Relaxed point defects in W4GeSi7 (P4mm)

Each is one defect in a periodic cell, named by the atoms that it adds and removes. Nearby atoms may have rearranged, and its site needn't be the most stable one. Unless it was free, the lattice is the bulk crystal's, which may come from another functional.

P in place of one W atom (Ge6PSi42W23), relaxed in r2SCAN:
72
Lattice="-4.5617 -4.5617 -7.8516 -4.5617 -4.5617 7.8516 -13.6851 0 0" pbc="T T T"
Si -15.966 -4.562 -6.588
Si -11.437 -4.565 -6.578
Si -6.81 -4.558 -6.578
Ge -18.169 -4.565 -5.218
Ge -13.763 -4.558 -5.218
Ge -9.123 -4.562 -5.244
W -9.123 -6.842 -3.916
W -11.397 -4.562 -3.919
W -6.849 -4.561 -3.919
W -9.124 -2.281 -3.916
P -15.966 -4.562 -3.311
Si -15.969 -6.903 -2.641
Si -11.396 -6.834 -2.638
Si -6.854 -6.842 -2.632
Si -13.621 -4.557 -2.615
Si -9.123 -4.562 -2.634
Si -4.626 -4.566 -2.615
Si -11.393 -2.281 -2.632
Si -6.851 -2.289 -2.638
Si -2.278 -2.22 -2.641
Si -18.245 -6.842 -1.326
Si -13.685 -6.844 -1.324
Si -9.128 -6.836 -1.316
Si -11.394 -4.562 -1.311
Si -6.853 -4.561 -1.311
Si -13.687 -2.281 -1.326
Si -9.119 -2.288 -1.316
Si -4.562 -2.28 -1.324
Si -15.966 -4.562 -1.127
W -15.96 -6.854 0.002
W -11.409 -6.839 -0.014
W -6.844 -6.839 -0.008
W -13.671 -4.566 -0.025
W -9.123 -4.562 -0.049
W -4.575 -4.557 -0.025
W -11.403 -2.285 -0.008
W -6.837 -2.284 -0.014
W -2.287 -2.269 0.002
Si -18.24 -6.841 1.259
Si -13.682 -6.848 1.256
Si -9.132 -6.844 1.252
Si -15.966 -4.562 1.321
Si -11.398 -4.55 1.263
Si -6.848 -4.573 1.263
Si -13.692 -2.282 1.259
Si -9.114 -2.28 1.252
Si -4.564 -2.275 1.256
Si -20.529 -6.851 2.631
Si -15.96 -6.861 2.625
Si -11.404 -6.86 2.623
Ge -13.667 -4.575 2.607
Ge -9.123 -4.562 2.593
Ge -4.58 -4.548 2.607
Si -11.402 -2.272 2.631
Si -6.843 -2.263 2.623
Si -2.287 -2.263 2.625
W -18.227 -6.814 3.926
W -9.132 -6.831 3.927
W -15.966 -4.562 3.945
W -11.386 -4.595 3.934
W -6.86 -4.528 3.934
W -13.704 -2.309 3.926
W -9.115 -2.293 3.927
Si -13.681 -4.577 5.238
Si -9.123 -4.562 5.24
Si -4.566 -4.546 5.238
Si -11.399 -4.574 6.546
Si -6.848 -4.55 6.546
Si -15.966 -4.562 6.554
W -13.681 -4.564 7.814
W -9.123 -4.562 7.82
W -4.565 -4.56 7.814

P in place of one Ge atom (Ge5PSi42W24), relaxed in r2SCAN:
72
Lattice="-4.5617 -4.5617 -7.8516 -4.5617 -4.5617 7.8516 -13.6851 0 0" pbc="T T T"
W -4.562 -4.562 -7.831
Si -15.966 -4.561 -6.578
Si -11.404 -4.562 -6.583
Si -6.842 -4.563 -6.578
Ge -13.689 -4.56 -5.225
Ge -9.12 -4.563 -5.225
P -4.562 -4.562 -5.177
W -18.246 -6.798 -3.933
W -13.688 -6.838 -3.904
W -9.121 -6.842 -3.9
W -16.013 -4.56 -3.933
W -11.404 -4.562 -3.904
W -6.795 -4.563 -3.933
W -13.687 -2.282 -3.9
W -9.121 -2.286 -3.904
W -4.562 -2.325 -3.933
Si -15.967 -6.84 -2.632
Si -11.404 -6.842 -2.626
Si -6.841 -6.842 -2.632
Si -13.68 -4.56 -2.61
Si -9.128 -4.563 -2.61
Si -4.562 -4.562 -2.582
Si -11.404 -2.282 -2.626
Si -6.841 -2.283 -2.632
Si -2.282 -2.281 -2.632
Si -18.247 -6.844 -1.304
Si -13.685 -6.844 -1.302
Si -9.123 -6.846 -1.297
Si -15.965 -4.562 -1.304
Si -11.404 -4.562 -1.302
Si -6.843 -4.562 -1.304
Si -13.686 -2.278 -1.297
Si -9.123 -2.279 -1.302
Si -4.562 -2.28 -1.304
W -15.967 -6.842 -0.001
W -11.401 -6.846 0.006
W -6.844 -6.843 0.002
W -13.688 -4.561 -0.025
W -9.121 -4.563 -0.025
W -4.562 -4.562 -0.019
W -11.407 -2.278 0.006
W -6.841 -2.282 -0.001
W -2.28 -2.28 0.002
Si -18.245 -6.842 1.269
Si -13.687 -6.844 1.268
Si -9.123 -6.843 1.273
Si -15.966 -4.564 1.268
Si -11.404 -4.562 1.267
Si -6.842 -4.56 1.268
Si -13.686 -2.28 1.273
Si -9.121 -2.28 1.268
Si -4.563 -2.281 1.269
Si -15.966 -6.844 2.644
Si -11.414 -6.834 2.639
Si -6.833 -6.832 2.639
Ge -13.686 -4.558 2.626
Ge -9.122 -4.565 2.626
Ge -4.562 -4.562 2.628
Si -11.394 -2.289 2.639
Si -6.842 -2.28 2.644
Si -2.291 -2.291 2.639
W -11.404 -4.562 3.948
W -15.963 -4.561 3.951
W -6.845 -4.562 3.951
Si -13.686 -4.567 5.242
Si -9.122 -4.556 5.242
Si -4.562 -4.562 5.253
Si -11.404 -4.562 6.549
Si -15.969 -4.561 6.554
Si -6.839 -4.562 6.554
W -13.687 -4.558 7.826
W -9.121 -4.566 7.826

P in place of one Si atom (Ge6PSi41W24), relaxed in r2SCAN:
72
Lattice="-4.5617 -4.5617 -7.8516 -4.5617 -4.5617 7.8516 -13.6851 0 0" pbc="T T T"
Si -15.962 -4.563 -6.585
Si -11.404 -4.562 -6.58
Si -6.846 -4.561 -6.585
Ge -4.562 -4.562 -5.273
Ge -13.685 -4.561 -5.227
Ge -9.123 -4.562 -5.227
W -18.246 -6.815 -3.885
W -13.687 -6.839 -3.905
W -9.122 -6.841 -3.907
W -15.995 -4.56 -3.885
W -11.404 -4.562 -3.905
W -6.813 -4.563 -3.885
W -13.686 -2.282 -3.907
W -9.122 -2.284 -3.905
W -4.562 -2.309 -3.885
Si -15.956 -6.851 -2.623
Si -6.852 -6.853 -2.624
Si -11.404 -6.841 -2.627
Si -13.683 -4.561 -2.612
Si -9.125 -4.562 -2.612
P -4.562 -4.562 -2.635
Si -11.404 -2.282 -2.627
Si -6.852 -2.273 -2.623
Si -2.271 -2.27 -2.624
Si -18.247 -6.869 -1.292
Si -13.682 -6.842 -1.301
Si -9.126 -6.843 -1.304
Si -15.94 -4.561 -1.293
Si -11.404 -4.562 -1.302
Si -6.869 -4.562 -1.293
Si -13.682 -2.28 -1.304
Si -9.126 -2.282 -1.301
Si -4.562 -2.254 -1.292
W -4.562 -4.562 -0.053
W -15.968 -6.84 0.003
W -11.404 -6.842 0.008
W -6.841 -6.842 0.005
W -13.684 -4.559 -0.023
W -9.125 -4.564 -0.023
W -11.405 -2.281 0.008
W -6.841 -2.284 0.003
W -2.282 -2.281 0.005
Si -18.247 -6.838 1.269
Si -13.685 -6.839 1.272
Si -9.124 -6.839 1.267
Si -15.97 -4.562 1.269
Si -11.404 -4.562 1.271
Si -6.838 -4.562 1.269
Si -13.684 -2.284 1.267
Si -9.124 -2.285 1.272
Si -4.562 -2.285 1.269
Si -15.965 -6.844 2.644
Si -11.404 -6.844 2.649
Si -6.843 -6.843 2.649
Ge -13.685 -4.561 2.626
Ge -9.123 -4.562 2.626
Ge -4.562 -4.562 2.617
Si -11.404 -2.28 2.649
Si -6.843 -2.279 2.644
Si -2.28 -2.281 2.649
W -15.963 -4.562 3.945
W -11.404 -4.562 3.947
W -6.845 -4.562 3.945
Si -13.686 -4.564 5.24
Si -9.123 -4.56 5.24
Si -4.562 -4.562 5.238
Si -15.966 -4.565 6.548
Si -6.842 -4.558 6.548
Si -11.404 -4.562 6.552
W -13.686 -4.565 7.828
W -9.123 -4.559 7.828
W -4.562 -4.562 7.816
